Relaxed surfaces of Cs4TlNb7Zr7O42Ti4 (P1)

Miller indices refer to the conventional cell with roughly a = 10.4 Å, b = 11.6 Å, c = 9.6 Å, alpha = 90.0°, beta = 78.9°, gamma = 100.7°. A slab's termination, or an adsorbate's site, needn't be the most stable one. Unless it was free, the lattice is the bulk crystal's, which may come from another functional.

A (100) slab (8 Cs, 14 Nb, 84 O, 8 Ti, 2 Tl and 14 Zr atoms), relaxed in r2SCAN with the first 74 atoms held:
130
Lattice="9.554 0 0 -0.0123 11.5907 0 0 0 35.7625" pbc="T T F"
Ti 4.534 0.951 12.584
Zr 4.484 4.791 12.574
Zr 4.52 8.723 12.568
O 8.983 8.666 12.717
O 8.964 1.003 12.778
O 8.924 4.753 12.829
O 4.196 6.748 13.103
O 4.228 10.702 13.126
O 4.174 2.817 13.179
Nb 8.64 2.89 13.313
Zr 8.676 10.592 13.322
Zr 8.685 6.741 13.365
O 2.414 8.696 13.615
O 2.332 0.918 13.667
O 2.383 4.85 13.666
O 7.052 2.872 14.165
Ti 2.253 6.76 14.169
Ti 2.231 10.612 14.186
Zr 2.217 2.887 14.29
O 6.999 6.761 14.305
O 7.07 10.63 14.404
O 5.184 0.979 14.711
O 5.159 4.781 14.709
O 0.253 2.815 14.8
O 0.557 6.829 14.798
O 5.143 8.7 14.76
O 0.524 10.585 14.801
Nb 5.293 2.876 15.302
Nb 5.309 6.741 15.292
Nb 5.301 10.629 15.264
O 3.315 6.775 15.611
O 3.279 10.639 15.64
O 3.431 2.829 15.853
Cs 8.444 0.89 16.936
O 6.052 2.841 16.898
O 5.85 6.657 16.95
O 5.776 10.738 16.952
Cs 1.497 8.42 17.473
Cs 3.721 0.988 18.29
Tl 6.7 4.579 18.847
O 8.971 10.446 19.047
O 9.069 6.728 19.068
Cs 6.491 8.65 19.059
O 8.795 2.908 19.174
O 2.007 10.621 20.133
O 1.947 2.832 20.221
O 2.093 6.715 20.37
Nb 0.053 2.844 20.728
Nb 0.106 6.709 20.711
Nb 0.088 10.557 20.666
O 5.088 10.601 21.07
O 5.179 2.907 21.218
O 4.914 6.695 21.155
O 0.221 0.934 21.276
O 0.255 4.777 21.347
O 0.308 8.629 21.264
O 7.927 6.732 21.645
Zr 3.259 2.904 21.721
Zr 3.225 10.548 21.693
Ti 3.224 6.726 21.762
O 8.022 10.534 21.753
O 7.914 2.888 21.916
O 3.046 0.94 22.306
O 3.046 8.578 22.324
O 3.015 4.857 22.374
Ti 6.338 2.86 22.684
Zr 6.288 6.7 22.674
Zr 6.324 10.631 22.668
O 1.233 10.574 22.817
O 1.214 2.911 22.878
O 1.174 6.662 22.929
O 6.044 1.019 23.226
O 6 8.657 23.203
O 5.978 4.726 23.279
Cs 9.106 10.639 7.751
O 7.242 4.779 8.935
O 7.155 8.691 8.943
O 7.072 0.955 9.052
Cs 4.803 6.766 9.112
Tl 4.954 2.554 9.534
O 0.179 8.81 10.038
O 0.158 0.898 10.096
O 0.294 4.756 10.272
Nb 7.834 0.941 10.644
Nb 7.882 4.804 10.555
Nb 7.832 8.646 10.567
O 3.115 4.764 11.038
O 3.295 8.635 10.963
O 3.389 1.053 11.104
O 8.032 6.713 11.118
O 8.008 2.866 11.222
O 7.934 10.634 11.191
O 6.08 4.763 11.455
Zr 1.461 0.983 11.619
Zr 1.428 8.646 11.578
O 6.203 8.609 11.623
O 6.065 1.058 11.72
Ti 1.419 4.813 11.669
O 1.233 6.669 12.191
O 1.24 10.625 12.195
O 1.212 2.938 12.259
Zr 0.953 0.911 23.44
Nb 0.905 4.798 23.437
Zr 0.968 8.647 23.489
O 4.211 10.604 23.699
O 4.149 2.823 23.759
O 4.195 6.759 23.762
O 8.863 4.772 24.244
Ti 4.054 0.924 24.301
Ti 4.068 8.678 24.305
Zr 4.048 4.792 24.414
O 8.842 8.686 24.418
O 8.916 0.98 24.527
O 6.982 2.881 24.789
O 6.992 6.7 24.812
O 6.955 10.622 24.81
O 2.34 0.95 24.903
O 2.065 4.706 24.92
O 2.372 8.699 24.907
Nb 7.125 0.964 25.362
Nb 7.107 4.775 25.447
Nb 7.147 8.654 25.377
O 5.105 0.894 25.735
O 5.133 8.716 25.73
O 5.244 4.787 25.964
O 7.974 4.668 26.943
O 7.593 0.961 27.047
Cs 0.621 2.694 27.004
O 7.584 8.773 27.048
Cs 5.434 10.554 28.07

A (100) slab (8 Cs, 14 Nb, 84 O, 8 Ti, 2 Tl and 14 Zr atoms), relaxed in r2SCAN with the first 74 atoms held:
130
Lattice="9.554 0 0 -0.0123 11.5907 0 0 0 36.0233" pbc="T T F"
O 4.196 6.748 12.547
O 4.174 2.817 12.622
O 4.228 10.702 12.569
Nb 8.64 2.89 12.757
Zr 8.685 6.741 12.808
Zr 8.676 10.592 12.765
O 2.332 0.918 13.111
O 2.383 4.85 13.109
O 2.414 8.696 13.058
O 7.052 2.872 13.609
Ti 2.253 6.76 13.612
Ti 2.231 10.612 13.629
Zr 2.217 2.887 13.734
O 6.999 6.761 13.748
O 7.07 10.63 13.847
O 5.184 0.979 14.154
O 0.253 2.815 14.243
O 5.159 4.781 14.152
O 0.557 6.829 14.242
O 5.143 8.7 14.204
O 0.524 10.585 14.244
Nb 5.293 2.876 14.746
Nb 5.309 6.741 14.736
Nb 5.301 10.629 14.707
O 3.315 6.775 15.054
O 3.279 10.639 15.084
O 3.431 2.829 15.296
O 6.052 2.841 16.341
Cs 8.444 0.89 16.379
O 5.85 6.657 16.394
O 5.776 10.738 16.396
Cs 1.497 8.42 16.916
Cs 3.721 0.988 17.733
Tl 6.7 4.579 18.29
O 9.069 6.728 18.511
Cs 6.491 8.65 18.502
O 8.971 10.446 18.491
O 8.795 2.908 18.618
O 2.007 10.621 19.576
O 1.947 2.832 19.664
O 2.093 6.715 19.814
Nb 0.088 10.557 20.109
Nb 0.053 2.844 20.171
Nb 0.106 6.709 20.155
O 5.088 10.601 20.513
O 4.914 6.695 20.599
O 0.221 0.934 20.72
O 5.179 2.907 20.661
O 0.308 8.629 20.707
O 0.255 4.777 20.79
O 7.927 6.732 21.089
Zr 3.225 10.548 21.136
Zr 3.259 2.904 21.164
Ti 3.224 6.726 21.206
O 8.022 10.534 21.196
O 7.914 2.888 21.36
O 3.046 0.94 21.749
O 3.015 4.857 21.817
O 3.046 8.578 21.767
Ti 6.338 2.86 22.127
Zr 6.288 6.7 22.118
Zr 6.324 10.631 22.111
O 1.214 2.911 22.321
O 1.233 10.574 22.261
O 1.174 6.662 22.372
O 6 8.657 22.647
O 6.044 1.019 22.669
O 5.978 4.726 22.722
Zr 0.939 0.91 22.865
Nb 0.89 4.799 22.857
Zr 0.935 8.65 22.908
O 4.136 2.826 23.211
O 4.187 6.758 23.209
O 4.218 10.605 23.158
Cs 4.695 6.771 8.313
O 7.173 4.793 8.43
O 6.989 8.558 8.471
O 6.924 1.07 8.582
Tl 4.88 2.459 8.728
O 0.14 8.699 9.51
O 0.132 0.986 9.568
O 0.278 4.756 9.733
Nb 7.853 4.818 10.024
Nb 7.807 8.656 9.991
Nb 7.827 0.942 10.077
O 3.297 8.616 10.404
O 3.106 4.778 10.485
O 3.4 1.051 10.558
O 8.026 6.703 10.635
O 7.996 2.879 10.731
O 7.947 10.638 10.654
Zr 1.458 0.983 11.03
O 6.101 4.778 10.985
Zr 1.409 8.643 10.992
Ti 1.404 4.813 11.105
O 6.26 8.629 11.216
O 6.09 1.021 11.274
O 1.225 2.936 11.728
O 1.243 6.669 11.671
O 1.249 10.625 11.653
Ti 4.531 0.953 12.041
Zr 4.47 4.797 11.996
Zr 4.514 8.718 11.988
O 8.98 1.003 12.236
O 9.019 8.668 12.208
O 8.953 4.751 12.31
Ti 4.06 0.938 23.696
Ti 4.084 8.653 23.674
Zr 4.022 4.796 23.808
O 8.878 4.752 23.764
O 8.84 8.682 23.918
O 8.925 0.985 24.022
O 6.961 2.881 24.246
O 6.972 6.694 24.296
O 2.38 8.739 24.343
O 6.953 10.632 24.308
O 2.35 0.894 24.364
O 2.064 4.709 24.359
Nb 7.119 0.951 24.801
Nb 7.089 4.793 24.84
Nb 7.13 8.675 24.879
O 5.07 0.954 25.196
O 5.097 8.705 25.157
O 5.207 4.732 25.405
Cs 0.575 2.824 26.23
O 7.797 4.589 26.442
O 7.57 1.146 26.5
O 7.62 8.695 26.527
Cs 3.162 10.386 26.568
Cs 5.618 2.926 27.611
